Relaxed structures from a DFT study of a free-standing (01-12) film of 10 cation layers cut from α (corundum, R-3c) Ga2O3; indexed on a 5.0 × 5.0 × 13.4 Å cell, bare

They can include metastable forms, forms that only their symmetry keeps from distorting, and reference structures, such as a clean host or a free molecule. Many lattices were held, and may come from another functional. Learned potentials proposed many of the starting structures, and made any amorphous part.

A film (20 Ga and 30 O atoms), relaxed in r2SCAN+rVV10:
50
Lattice="4.9907 0 0 0 5.3259 0 0 0 30.7" pbc="T T F"
O 4.255 0.604 7.011
O 3.251 3.267 7.012
Ga 4.842 2.38 7.424
Ga 2.665 5.044 7.424
O 1.535 1.196 7.987
O 0.981 3.859 7.987
Ga 0.044 0.026 8.802
Ga 2.472 2.689 8.802
O 4.226 1.946 9.242
O 3.283 4.61 9.242
O 0.776 0.178 10.589
O 1.746 2.84 10.59
Ga 0.017 2.079 10.969
Ga 2.506 4.742 10.97
O 3.495 0.882 11.74
O 4.02 3.545 11.739
Ga 2.517 2.357 12.483
Ga 0.01 5.02 12.482
O 0.779 1.59 12.816
O 1.747 4.253 12.817
O 3.267 2.514 14.252
O 4.251 5.177 14.252
Ga 0.016 1.749 14.585
Ga 2.512 4.412 14.586
O 1.53 0.559 15.35
O 0.997 3.222 15.35
Ga 2.512 2.031 16.115
Ga 0.016 4.694 16.115
O 4.251 1.267 16.448
O 3.267 3.93 16.448
O 1.746 2.192 17.883
O 0.779 4.855 17.883
Ga 0.009 1.425 18.217
Ga 2.516 4.088 18.218
O 3.494 0.237 18.96
O 4.02 2.9 18.96
Ga 2.506 1.704 19.73
Ga 0.016 4.367 19.731
O 0.775 0.941 20.111
O 1.746 3.604 20.111
O 3.283 1.835 21.458
O 4.225 4.498 21.457
Ga 0.044 1.093 21.898
Ga 2.471 3.756 21.898
O 0.98 2.585 22.713
O 1.535 5.248 22.713
Ga 2.664 1.4 23.276
Ga 4.84 4.063 23.276
O 4.255 0.514 23.689
O 3.25 3.177 23.688
